Relaxed structures from a DFT study of interstitial O in amorphous In-Ga oxide (In:Ga = 2:1)

They can include metastable forms and reference structures, such as a clean host or a free molecule. Learned potentials proposed many of the starting structures, and made any amorphous part.

A periodic cell (Ga24In48O109), relaxed in r2SCAN:
181
Lattice="13.1928 0 0 0 13.1928 0 0 0 13.1928" pbc="T T T"
O 9.292 3.242 0.119
In 1.212 6.907 0.071
O 12.43 8.064 0.124
O 4.544 10.464 0.061
O 3.958 2.759 0.242
In 8.332 9.224 0.341
In 11.332 12.176 0.279
In 4.675 7.141 0.369
Ga 0.318 1.674 0.484
O 6.606 2.603 0.602
In 3.208 11.959 0.645
In 8.064 12.317 0.715
O 9.602 0.515 0.815
O 6.619 8.029 0.819
In 0.561 9.681 0.806
Ga 10.945 7.06 0.9
O 1.725 0.316 1.084
Ga 10.718 4.189 1.203
O 5.505 5.399 1.216
Ga 5.221 3.656 1.33
In 7.492 6.105 1.279
O 4.598 0.268 1.415
O 12.312 0.635 1.533
O 1.409 2.927 1.49
O 7.2 10.672 1.602
O 9.641 5.783 1.651
In 8.351 2.13 1.797
O 3.83 8.256 1.844
In 5.349 9.663 1.85
O 12.168 10.924 1.835
O 1.889 10.879 1.899
O 12.21 5.096 2.104
O 1.078 7.761 2.086
In 3.054 1.633 2.24
O 9.15 8.891 2.218
O 7.355 0.267 2.449
O 10.306 2.792 2.378
Ga 0.41 4.007 2.596
O 11.336 7.653 2.657
In 0.518 12.541 2.664
O 4.33 11.312 2.831
O 4.344 3.197 2.907
In 10.886 9.768 3.003
Ga 5.599 12.748 2.98
Ga 11.415 1.531 3.174
O 7.327 3.159 3.317
O 7.447 6.404 3.286
O 1.48 5.203 3.502
In 12.974 6.715 3.599
In 2.691 7.728 3.565
O 12.779 2.756 3.665
In 9.591 6.455 3.681
In 7.972 9.809 3.74
O 9.478 11.274 3.749
O 6.027 8.912 3.838
Ga 2.753 10.886 3.811
O 2.106 0.738 3.92
O 4.231 6.355 3.933
O 4.799 0.857 4.05
Ga 5.939 7.004 4.119
O 12.37 0.171 4.178
Ga 5.752 2.506 4.22
O 1.047 11.351 4.337
O 6.596 11.699 4.285
O 9.799 1.339 4.376
In 8.357 12.928 4.41
O 9.516 4.547 4.508
In 3.246 4.592 4.595
Ga 8.589 2.936 4.731
O 3.245 9.373 4.749
O 11.841 9.658 4.82
O 9.155 8.129 4.87
O 11.457 6.382 5.147
O 1.038 7.579 5.064
In 0.582 1.777 5.22
Ga 3.386 0.388 5.322
O 7.128 1.587 5.261
O 5.181 3.905 5.265
In 5.418 10.368 5.427
In 12.455 11.516 5.45
O 3.581 11.746 5.474
O 2.311 3.019 5.605
O 6.554 6.808 5.872
In 10.964 4.458 5.955
O 7.455 9.7 6.087
In 10.899 8.307 6.154
O 12.116 2.648 6.35
Ga 7.915 7.916 6.32
In 10.387 1.1 6.532
O 9.256 2.945 6.49
O 2.793 5.81 6.534
O 8.723 12.891 6.548
O 1.706 0.717 6.747
O 4.348 1.185 6.727
O 4.091 6.46 6.693
In 5.681 5.069 6.837
Ga 0.924 7.418 6.885
In 2.522 10.471 6.9
O 11.871 12.913 6.872
In 6.434 0.688 6.997
O 4.585 9.721 7.227
Ga 2.919 2.318 7.264
O 10.412 10.158 7.267
O 0.504 10.973 7.252
O 6.334 11.815 7.32
O 9.269 7.526 7.504
In 8.459 11.014 7.487
O 12.422 8.09 7.644
O 0.625 5.849 7.85
O 2.094 8.557 7.928
O 4.111 3.79 7.963
O 7.298 4.717 7.974
O 10.995 4.698 8.012
In 0.393 12.937 8.122
In 4.181 7.929 8.192
O 1.44 3.041 8.38
In 12.252 3.043 8.453
In 8.717 3.226 8.503
In 12.064 10.076 8.504
Ga 5.124 11.11 8.538
O 3.349 11.697 8.534
O 10.31 1.808 8.609
In 2.344 4.943 8.583
O 7.073 1.765 8.653
O 6.001 7.14 8.74
In 12.194 6.089 9.102
Ga 9.313 8.189 9.223
O 8.08 9.688 9.168
O 12.795 1.28 9.366
Ga 7.069 5.683 9.533
O 3.404 1.435 9.557
O 12.086 11.924 9.587
O 3.069 6.742 9.665
In 4.834 3.012 9.763
O 8.932 12.264 9.847
O 4.971 9.853 9.948
O 5.56 12.485 9.886
In 10.735 0.328 9.982
Ga 3.461 12.829 10.014
O 10.613 7.007 10.074
In 1.432 1.871 10.176
O 12.546 4.202 10.245
O 10.425 9.574 10.246
O 0.192 9.752 10.187
O 1.493 12.721 10.167
O 8.527 4.427 10.251
O 8.072 7.142 10.279
In 1.675 8.273 10.305
In 7.359 0.49 10.353
In 6.448 8.467 10.405
O 5.66 4.854 10.457
O 3.083 4.158 10.618
O 0.076 7.027 10.715
Ga 8.95 10.654 10.794
Ga 0.232 11.527 10.85
Ga 4.131 5.857 10.991
O 8.973 1.656 11.204
O 6.075 2.111 11.156
In 11.733 8.369 11.377
In 9.396 6.012 11.561
O 5.07 7.376 11.555
In 5.521 11.195 11.633
O 7.392 9.955 11.703
O 11.416 0.435 11.938
In 7.632 3.409 11.944
O 3.831 12.791 11.895
Ga 12.432 4.315 12.043
O 1.159 2.241 12.117
O 1.818 8.702 12.405
O 6.778 12.841 12.355
O 7.703 5.413 12.578
O 13.089 11.255 12.598
Ga 10.252 1.738 12.65
In 2.395 3.874 12.682
O 11.095 5.451 12.742
O 3.159 5.904 12.711
In 5.217 1.116 12.793
O 9.815 7.854 12.758
O 9.541 11.075 12.753
O 0.669 4.985 12.945
O 11.891 2.876 13.157

A periodic cell (Ga24In48O109), relaxed in HSE06:
181
Lattice="13.1928 0 0 0 13.1928 0 0 0 13.1928" pbc="T T T"
O 9.288 3.236 0.145
In 1.244 6.911 0.13
O 12.428 8.058 0.133
O 4.559 10.492 0.067
O 3.962 2.784 0.218
In 8.338 9.218 0.339
In 11.318 12.174 0.251
In 4.723 7.103 0.378
Ga 0.318 1.69 0.482
O 6.61 2.59 0.61
In 0.541 9.704 0.747
In 3.224 11.974 0.66
In 8.055 12.304 0.726
O 9.579 0.507 0.812
O 6.65 8.007 0.818
Ga 10.949 7.045 0.914
O 1.728 0.329 1.098
Ga 10.721 4.169 1.21
O 5.541 5.379 1.233
Ga 5.222 3.641 1.329
In 7.521 6.094 1.279
O 4.59 0.294 1.428
O 12.31 0.628 1.5
O 1.407 2.938 1.485
O 7.193 10.654 1.593
O 9.656 5.773 1.667
In 8.348 2.109 1.805
O 3.862 8.227 1.824
In 5.341 9.66 1.837
O 1.872 10.879 1.837
O 12.15 10.917 1.8
O 12.215 5.08 2.096
O 1.1 7.735 2.103
In 3.041 1.636 2.248
O 9.169 8.9 2.202
O 10.307 2.763 2.38
O 7.353 0.243 2.465
Ga 0.404 3.996 2.609
In 0.505 12.524 2.616
O 11.348 7.649 2.666
O 4.313 11.32 2.811
O 4.354 3.168 2.9
In 10.888 9.772 2.993
Ga 5.593 12.744 2.993
Ga 11.417 1.513 3.175
O 7.343 3.116 3.341
O 7.466 6.38 3.282
O 1.469 5.18 3.522
In 2.718 7.724 3.548
In 12.986 6.716 3.604
O 12.783 2.733 3.664
In 9.606 6.432 3.694
In 7.969 9.792 3.714
O 9.446 11.258 3.728
O 6.049 8.883 3.81
Ga 2.754 10.887 3.813
O 2.119 0.757 3.939
O 4.235 6.342 3.939
O 12.383 0.151 4.139
O 4.813 0.841 4.08
Ga 5.954 6.975 4.104
Ga 5.759 2.486 4.231
O 1.04 11.338 4.27
O 6.568 11.672 4.295
O 9.796 1.319 4.389
In 8.345 12.902 4.424
O 9.53 4.528 4.521
In 3.237 4.59 4.605
Ga 8.609 2.909 4.743
O 3.318 9.367 4.678
O 11.805 9.698 4.823
O 9.157 8.115 4.86
O 1.062 7.575 5.05
O 11.462 6.378 5.139
In 0.587 1.782 5.222
Ga 3.385 0.384 5.329
O 7.126 1.567 5.294
O 5.165 3.886 5.262
In 5.388 10.306 5.389
In 12.492 11.53 5.426
O 3.545 11.735 5.486
O 2.299 3.031 5.618
In 10.979 4.45 5.949
O 6.559 6.783 5.859
In 10.889 8.321 6.145
O 7.433 9.679 6.078
Ga 7.912 7.901 6.299
O 12.118 2.648 6.354
In 10.375 1.092 6.543
O 9.259 2.938 6.506
O 2.826 5.789 6.533
O 8.765 12.845 6.528
O 4.325 1.175 6.746
O 4.095 6.423 6.721
O 1.687 0.733 6.759
In 5.679 5.044 6.821
O 11.88 12.925 6.829
Ga 0.924 7.459 6.872
In 6.406 0.687 7.014
In 2.543 10.533 6.987
O 4.596 9.746 7.234
O 0.516 11.009 7.232
Ga 2.907 2.332 7.269
O 10.406 10.129 7.305
O 6.378 11.834 7.371
O 9.258 7.533 7.492
In 8.456 10.985 7.457
O 12.426 8.119 7.603
O 0.657 5.914 7.88
O 2.12 8.586 7.873
O 4.102 3.781 7.985
O 7.263 4.702 7.986
O 11.043 4.715 7.983
In 0.361 12.962 8.107
In 4.175 7.935 8.161
O 1.439 3.054 8.402
In 12.236 3.047 8.459
In 8.68 3.201 8.507
In 12.085 10.078 8.495
O 10.304 1.807 8.62
In 2.341 4.954 8.579
Ga 5.16 11.128 8.561
O 3.387 11.717 8.572
O 7.116 1.718 8.651
O 5.98 7.168 8.754
In 12.191 6.098 9.091
Ga 9.305 8.19 9.21
O 8.107 9.702 9.172
O 12.785 1.291 9.36
Ga 7.044 5.688 9.531
O 3.398 1.46 9.612
O 12.087 11.935 9.562
O 3.051 6.792 9.666
In 4.779 3.057 9.821
O 8.941 12.283 9.914
O 5.561 12.512 9.919
In 10.729 0.322 9.979
O 5.017 9.888 9.969
Ga 3.478 12.856 10.042
O 10.583 6.989 10.054
O 0.287 9.81 10.1
In 1.413 1.858 10.178
O 12.512 4.22 10.244
O 8.501 4.42 10.241
O 1.497 12.75 10.154
O 8.056 7.141 10.27
In 1.649 8.274 10.325
O 10.442 9.564 10.27
In 7.355 0.497 10.373
In 6.445 8.469 10.415
O 5.625 4.892 10.456
O 3.059 4.215 10.619
O 0.016 7.084 10.675
Ga 8.96 10.649 10.797
Ga 0.247 11.539 10.815
Ga 4.109 5.906 10.991
O 8.938 1.683 11.229
O 6.062 2.133 11.157
In 11.662 8.318 11.41
In 9.381 5.998 11.543
O 5.066 7.4 11.572
In 5.538 11.205 11.646
O 7.406 9.948 11.705
O 11.381 0.444 11.929
O 3.833 12.803 11.918
In 7.642 3.396 11.952
Ga 12.424 4.332 12.043
O 1.155 2.258 12.111
O 1.784 8.688 12.408
O 6.772 12.85 12.377
O 13.054 11.255 12.55
O 7.719 5.391 12.585
Ga 10.232 1.737 12.658
In 2.39 3.887 12.673
O 11.079 5.455 12.733
O 3.171 5.912 12.734
In 5.216 1.124 12.798
O 9.814 7.834 12.761
O 9.536 11.07 12.775
O 0.68 5.02 12.899
O 11.888 2.889 13.153

A periodic cell (Ga24In48O109, charge -1, net moment 1 μB), relaxed in r2SCAN:
181
Lattice="13.1928 0 0 0 13.1928 0 0 0 13.1928" pbc="T T T"
O 12.063 3.011 0.115
O 9.402 3.26 0.115
In 1.255 6.981 0.094
O 12.428 8.134 0.125
O 4.537 10.481 0.092
O 4.025 2.807 0.239
In 8.34 9.24 0.337
In 11.269 12.341 0.342
In 4.771 7.114 0.362
Ga 0.391 1.743 0.532
O 6.69 2.578 0.613
In 3.207 11.974 0.683
In 0.497 9.767 0.803
In 8.058 12.318 0.751
Ga 10.946 7.118 0.894
O 6.673 8.011 0.861
O 9.634 0.394 1.018
O 1.76 0.347 1.145
Ga 5.312 3.643 1.319
Ga 10.823 4.225 1.262
O 5.578 5.392 1.261
In 7.57 6.098 1.299
O 4.609 0.287 1.434
O 12.376 0.72 1.593
O 1.501 2.986 1.558
O 7.187 10.67 1.627
O 9.699 5.8 1.689
In 8.482 2.08 1.762
O 3.864 8.207 1.819
In 5.335 9.666 1.862
O 1.869 10.892 1.916
O 12.151 11.015 1.879
O 1.084 7.803 2.101
O 12.284 5.15 2.2
O 9.175 8.941 2.22
In 3.101 1.633 2.291
O 10.359 2.851 2.436
O 7.326 0.276 2.496
Ga 0.484 4.054 2.662
O 11.349 7.708 2.665
In 0.53 12.584 2.712
O 4.31 11.332 2.835
O 4.417 3.206 2.899
In 10.895 9.83 3.029
Ga 5.601 12.748 3.004
Ga 11.467 1.576 3.205
O 7.419 3.123 3.297
O 7.49 6.377 3.324
O 1.595 5.265 3.511
In 2.72 7.712 3.535
In 12.988 6.776 3.61
O 12.818 2.829 3.744
In 9.64 6.482 3.71
In 7.966 9.832 3.744
O 6.048 8.912 3.819
Ga 2.744 10.87 3.831
O 9.47 11.281 3.824
O 2.101 0.782 3.962
O 4.267 6.38 3.997
O 4.8 0.879 4.058
Ga 5.981 7.017 4.107
O 12.396 0.225 4.239
Ga 5.839 2.494 4.218
O 6.572 11.699 4.326
O 9.828 1.364 4.404
O 1.049 11.357 4.366
In 8.351 12.955 4.418
In 3.387 4.537 4.463
O 9.585 4.583 4.548
Ga 8.656 2.97 4.727
O 3.332 9.353 4.688
O 9.111 8.134 4.891
O 11.845 9.704 4.862
O 1.095 7.611 5.061
O 5.284 3.924 5.235
O 11.485 6.447 5.182
Ga 3.377 0.391 5.331
O 7.162 1.588 5.282
In 0.596 1.871 5.317
In 5.39 10.339 5.44
In 12.476 11.571 5.502
O 3.557 11.743 5.493
O 2.394 3.099 5.591
O 6.416 6.899 5.918
In 11.033 4.49 5.995
O 7.423 9.705 6.107
In 10.843 8.369 6.17
Ga 7.862 7.921 6.349
In 10.387 1.113 6.542
O 12.101 2.677 6.467
O 9.274 2.995 6.519
O 8.71 12.903 6.561
O 4.353 1.158 6.726
O 1.718 0.757 6.763
In 5.544 5.124 6.86
O 3.654 6.095 6.912
Ga 0.866 7.635 6.864
O 11.876 12.948 6.94
In 6.42 0.673 6.992
In 2.522 10.609 7.02
Ga 2.972 2.339 7.268
O 4.557 9.733 7.264
O 10.376 10.203 7.279
O 0.486 11.049 7.318
O 6.322 11.813 7.356
O 9.245 7.541 7.506
In 8.418 11.029 7.51
O 0.773 6.009 7.724
O 12.387 8.168 7.661
O 7.235 4.762 7.926
O 2.07 8.673 7.927
O 4.212 3.697 7.973
O 11.096 4.829 8.048
In 4.121 7.824 7.965
O 1.542 3.194 8.229
In 0.402 13.044 8.213
In 2.486 5.058 8.413
In 8.567 3.198 8.483
In 12.005 10.168 8.539
O 10.208 1.758 8.617
Ga 5.122 11.153 8.604
O 3.378 11.8 8.561
O 7.014 1.745 8.658
In 11.982 3.063 8.665
O 5.945 7.162 8.708
In 12.336 6.204 9.026
Ga 9.296 8.168 9.242
O 8.047 9.669 9.169
O 12.881 1.402 9.426
Ga 7.016 5.691 9.514
O 3.305 1.486 9.615
O 12.019 11.988 9.642
O 3.056 6.835 9.677
In 4.789 3.014 9.829
O 8.88 12.243 9.848
O 5.564 12.53 9.927
In 10.633 0.316 10.03
O 4.953 9.922 10.009
O 10.646 6.979 10.053
Ga 3.325 12.896 10.085
In 1.425 2.375 10.154
O 13.077 4.241 10.238
O 8.419 4.415 10.218
O 10.388 9.561 10.232
O 0.109 9.772 10.226
O 1.441 12.62 10.153
O 8.052 7.124 10.272
In 1.688 8.361 10.309
In 6.417 8.493 10.344
In 7.317 0.487 10.372
O 5.591 4.896 10.444
O 3.023 4.172 10.62
O 0.097 7.077 10.691
Ga 8.924 10.646 10.825
O 11.002 3.451 10.869
Ga 0.165 11.554 10.898
Ga 4.095 5.924 10.975
O 8.908 1.656 11.211
O 6.062 2.13 11.183
In 11.715 8.375 11.373
In 9.439 5.949 11.513
O 5.101 7.399 11.555
O 7.367 9.94 11.711
In 5.506 11.213 11.657
O 11.396 0.56 11.949
O 3.809 12.799 11.927
In 7.663 3.382 11.968
Ga 12.437 4.402 12.014
O 1.28 2.221 12.168
Ga 10.511 2.156 12.29
O 1.792 8.787 12.407
O 6.765 12.845 12.396
O 7.768 5.386 12.598
O 13.001 11.342 12.643
O 3.196 5.941 12.723
O 9.803 7.861 12.742
O 9.527 11.09 12.721
In 5.213 1.116 12.805
In 2.417 3.922 12.753
O 11.153 5.556 12.785
O 0.695 5.067 12.953

A periodic cell (Ga24In48O109, charge -1, net moment 1 μB), relaxed in HSE06:
181
Lattice="13.1928 0 0 0 13.1928 0 0 0 13.1928" pbc="T T T"
O 12.066 3.036 0.079
O 9.405 3.243 0.13
In 1.315 7.006 0.15
O 12.434 8.142 0.123
O 4.554 10.506 0.103
O 4.041 2.83 0.214
In 8.349 9.231 0.337
In 11.234 12.351 0.326
In 4.826 7.084 0.375
Ga 0.402 1.755 0.522
O 6.701 2.568 0.618
In 0.462 9.808 0.726
In 3.216 11.983 0.691
In 8.034 12.297 0.772
Ga 10.957 7.118 0.9
O 6.709 7.986 0.864
O 9.607 0.357 1.052
O 1.763 0.357 1.152
Ga 5.321 3.627 1.318
Ga 10.825 4.209 1.264
O 5.619 5.371 1.273
In 7.603 6.088 1.299
O 4.596 0.309 1.442
O 12.375 0.725 1.549
O 1.505 2.988 1.554
O 7.176 10.641 1.629
O 9.72 5.794 1.697
In 8.484 2.056 1.765
O 3.894 8.179 1.806
O 1.837 10.893 1.839
O 12.123 11.014 1.843
In 5.32 9.666 1.864
O 1.116 7.759 2.128
O 12.287 5.129 2.202
O 9.196 8.947 2.208
In 3.088 1.625 2.306
O 10.364 2.824 2.431
O 7.31 0.251 2.515
Ga 0.484 4.04 2.669
O 11.366 7.707 2.668
In 0.511 12.563 2.655
O 4.278 11.345 2.817
O 4.419 3.184 2.891
In 10.896 9.838 3.025
Ga 5.584 12.747 3.022
Ga 11.472 1.554 3.196
O 7.434 3.075 3.32
O 7.512 6.361 3.319
O 1.595 5.232 3.525
In 2.745 7.705 3.532
In 13.003 6.77 3.609
O 12.828 2.799 3.735
In 9.659 6.463 3.718
In 7.962 9.808 3.717
O 6.063 8.887 3.804
Ga 2.748 10.878 3.85
O 9.432 11.261 3.807
O 2.106 0.793 3.978
O 4.275 6.363 4.003
O 4.797 0.872 4.081
Ga 5.999 6.992 4.099
O 12.398 0.192 4.183
Ga 5.851 2.47 4.241
O 1.04 11.344 4.295
O 6.537 11.674 4.333
O 9.825 1.343 4.413
In 3.398 4.51 4.423
In 8.335 12.929 4.431
O 9.604 4.566 4.554
O 3.382 9.35 4.632
Ga 8.682 2.947 4.731
O 9.123 8.119 4.884
O 11.815 9.743 4.865
O 1.112 7.605 5.057
O 5.274 3.908 5.235
O 11.493 6.439 5.17
Ga 3.362 0.388 5.348
O 7.157 1.553 5.311
In 0.604 1.885 5.318
In 5.379 10.297 5.431
In 12.515 11.587 5.476
O 3.518 11.735 5.514
O 2.396 3.114 5.587
O 6.437 6.869 5.906
In 11.047 4.484 5.99
O 7.409 9.682 6.106
In 10.844 8.376 6.16
Ga 7.87 7.905 6.335
In 10.376 1.099 6.544
O 12.102 2.682 6.461
O 9.274 2.984 6.528
O 8.748 12.857 6.544
O 4.334 1.155 6.742
O 1.706 0.78 6.765
In 5.536 5.114 6.853
Ga 0.882 7.651 6.859
O 11.901 12.968 6.888
In 6.391 0.668 7.01
O 3.685 6.117 6.967
In 2.538 10.649 7.103
Ga 2.975 2.373 7.258
O 4.554 9.752 7.271
O 10.368 10.175 7.306
O 0.499 11.077 7.307
O 6.346 11.822 7.382
O 9.246 7.55 7.499
In 8.413 11.001 7.487
O 12.396 8.183 7.629
O 0.798 6.048 7.756
O 7.208 4.755 7.933
O 2.079 8.696 7.925
O 4.221 3.696 7.994
O 11.13 4.835 8.025
In 4.129 7.85 7.999
O 1.571 3.228 8.235
In 0.38 13.073 8.199
In 2.501 5.084 8.426
In 8.537 3.186 8.477
In 12.015 10.17 8.52
O 10.206 1.745 8.615
Ga 5.154 11.173 8.633
O 3.415 11.824 8.603
O 7.049 1.704 8.654
In 11.952 3.062 8.669
O 5.945 7.187 8.728
In 12.334 6.206 9.014
Ga 9.295 8.173 9.234
O 8.06 9.678 9.173
O 12.898 1.429 9.411
Ga 7.003 5.694 9.513
O 12.001 12.003 9.603
O 3.285 1.508 9.681
O 3.051 6.876 9.702
In 4.742 3.046 9.876
O 8.875 12.251 9.902
In 10.6 0.305 10.029
O 10.635 6.971 10.039
O 4.986 9.93 10.018
O 5.598 12.528 9.96
O 1.421 12.608 10.125
Ga 3.292 12.917 10.117
In 1.406 2.425 10.151
O 8.401 4.408 10.209
O 0.104 9.784 10.2
O 13.035 4.236 10.259
O 8.053 7.121 10.265
In 1.65 8.355 10.312
O 10.387 9.551 10.252
In 7.314 0.494 10.393
O 5.57 4.92 10.446
In 6.43 8.496 10.358
O 3.007 4.214 10.626
O 0.059 7.092 10.666
O 10.95 3.455 10.826
Ga 8.925 10.64 10.835
Ga 0.136 11.56 10.862
Ga 4.095 5.963 10.987
O 8.886 1.678 11.215
O 6.048 2.145 11.185
In 11.687 8.348 11.379
In 9.435 5.947 11.497
O 5.12 7.414 11.577
O 7.373 9.932 11.72
In 5.517 11.217 11.667
O 11.35 0.571 11.935
O 3.807 12.8 11.938
In 7.667 3.374 11.972
Ga 12.473 4.454 12.032
O 1.286 2.25 12.165
Ga 10.509 2.182 12.269
O 1.765 8.788 12.393
O 6.755 12.851 12.426
O 7.799 5.365 12.605
O 12.946 11.362 12.599
O 3.224 5.95 12.745
O 9.81 7.851 12.747
O 9.509 11.086 12.74
In 5.209 1.12 12.808
In 2.426 3.938 12.756
O 11.151 5.564 12.77
O 0.731 5.112 12.958

A periodic cell (Ga24In48O109, charge -2), relaxed in r2SCAN:
181
Lattice="13.1928 0 0 0 13.1928 0 0 0 13.1928" pbc="T T T"
In 1.214 6.978 0.034
O 12.075 3.017 0.13
O 9.381 3.219 0.147
O 12.423 8.149 0.129
O 4.527 10.472 0.099
O 4.018 2.811 0.221
In 8.35 9.229 0.334
In 4.775 7.105 0.357
In 11.27 12.358 0.365
Ga 0.384 1.762 0.512
O 6.685 2.552 0.622
In 3.2 11.973 0.683
In 0.498 9.77 0.807
In 8.046 12.312 0.756
Ga 10.947 7.098 0.882
O 6.684 7.997 0.856
O 9.641 0.325 1.134
O 1.758 0.354 1.118
Ga 10.865 4.21 1.242
O 5.598 5.381 1.236
Ga 5.314 3.634 1.297
In 7.596 6.086 1.274
O 4.596 0.285 1.437
O 12.391 0.726 1.604
O 1.51 2.991 1.552
O 7.189 10.659 1.631
O 9.715 5.779 1.694
In 8.5 2.066 1.777
O 3.88 8.2 1.815
In 5.339 9.664 1.864
O 1.87 10.898 1.922
O 12.155 11.013 1.887
O 1.089 7.792 2.077
O 12.305 5.151 2.214
O 9.181 8.954 2.221
In 3.093 1.632 2.288
O 7.308 0.272 2.51
O 10.378 2.861 2.452
Ga 0.501 4.052 2.669
O 11.347 7.702 2.659
In 0.546 12.603 2.724
O 4.315 11.329 2.84
O 4.43 3.2 2.881
In 10.902 9.825 3.034
Ga 5.591 12.75 3.02
Ga 11.476 1.577 3.213
O 7.438 3.118 3.304
O 7.506 6.364 3.304
O 1.616 5.268 3.511
In 2.723 7.7 3.515
In 12.992 6.781 3.601
In 9.656 6.461 3.714
O 12.839 2.828 3.756
O 6.065 8.905 3.811
In 7.974 9.831 3.752
Ga 2.741 10.861 3.833
O 2.083 0.749 3.929
O 9.476 11.274 3.854
O 4.285 6.378 3.982
O 4.781 0.884 4.062
Ga 6.001 7.011 4.087
O 12.393 0.223 4.249
Ga 5.848 2.487 4.213
O 6.567 11.699 4.343
O 9.832 1.366 4.418
In 3.414 4.529 4.423
O 1.042 11.337 4.367
In 8.359 12.956 4.427
O 9.602 4.584 4.593
Ga 8.674 2.97 4.733
O 3.361 9.341 4.656
O 9.12 8.123 4.888
O 11.844 9.703 4.87
O 1.1 7.638 5.04
O 5.301 3.928 5.222
O 11.503 6.443 5.188
Ga 3.336 0.387 5.329
O 7.158 1.577 5.28
In 0.576 1.895 5.361
In 5.38 10.321 5.432
O 2.447 3.047 5.515
In 12.473 11.576 5.503
O 3.544 11.737 5.493
O 6.427 6.902 5.899
In 11.06 4.486 6.043
O 7.423 9.699 6.11
In 10.851 8.359 6.177
Ga 7.872 7.917 6.348
O 12.084 2.671 6.513
O 9.256 2.982 6.535
In 10.401 1.138 6.574
O 8.703 12.912 6.577
O 1.717 0.731 6.728
O 4.354 1.128 6.723
In 5.546 5.145 6.846
Ga 0.87 7.672 6.846
O 3.66 6.116 6.922
O 11.851 12.934 6.949
In 6.422 0.648 6.98
In 2.509 10.65 7.047
Ga 3.041 2.373 7.216
O 4.545 9.746 7.262
O 10.367 10.2 7.282
O 0.475 11.081 7.33
O 6.324 11.799 7.372
O 9.253 7.532 7.503
In 8.415 11.026 7.522
O 0.795 6.041 7.682
O 12.401 8.197 7.658
O 7.242 4.785 7.901
O 2.068 8.706 7.927
O 4.267 3.71 7.953
In 4.118 7.843 7.983
O 1.635 3.194 8.139
O 11.083 4.872 8.077
In 0.368 13.098 8.214
In 2.482 5.076 8.414
In 8.499 3.176 8.467
In 12 10.19 8.538
Ga 5.118 11.146 8.616
O 3.381 11.81 8.586
O 6.951 1.735 8.661
O 10.152 1.745 8.663
O 5.951 7.163 8.699
In 11.826 3.133 8.921
In 12.419 6.184 9.056
Ga 9.31 8.132 9.246
O 8.045 9.633 9.17
O 12.896 1.462 9.418
Ga 7.017 5.68 9.511
O 3.305 1.502 9.656
O 3.049 6.864 9.683
O 11.978 12.014 9.653
In 4.801 3.013 9.816
O 8.833 12.205 9.825
O 5.57 12.5 9.943
O 4.946 9.892 10.003
In 10.547 0.287 10.077
In 1.428 2.486 10.098
O 0.053 4.358 10.134
O 10.678 6.958 10.051
O 1.41 12.62 10.134
Ga 3.28 12.914 10.1
O 8.368 4.371 10.202
O 10.381 9.549 10.226
O 0.1 9.808 10.224
O 8.074 7.088 10.274
In 1.695 8.417 10.311
In 6.434 8.474 10.339
In 7.283 0.469 10.379
O 5.587 4.902 10.437
O 3.045 4.188 10.598
O 0.117 7.135 10.724
Ga 8.906 10.62 10.821
Ga 0.131 11.582 10.902
O 10.976 3.501 10.958
Ga 4.091 5.929 10.966
O 8.863 1.583 11.244
O 6.047 2.123 11.192
In 11.693 8.374 11.381
In 9.496 5.843 11.469
O 5.111 7.395 11.553
O 7.354 9.921 11.714
In 5.491 11.189 11.659
Ga 12.447 4.361 11.9
O 3.794 12.782 11.926
O 11.361 0.577 11.968
In 7.664 3.346 11.979
O 1.256 2.244 12.13
Ga 10.509 2.215 12.245
O 1.799 8.811 12.416
O 6.737 12.823 12.415
O 7.809 5.358 12.582
In 2.406 3.928 12.736
O 3.191 5.948 12.713
O 9.804 7.848 12.737
O 9.513 11.093 12.703
O 12.991 11.361 12.651
In 5.195 1.106 12.806
O 11.185 5.551 12.794
O 0.676 5.055 12.914
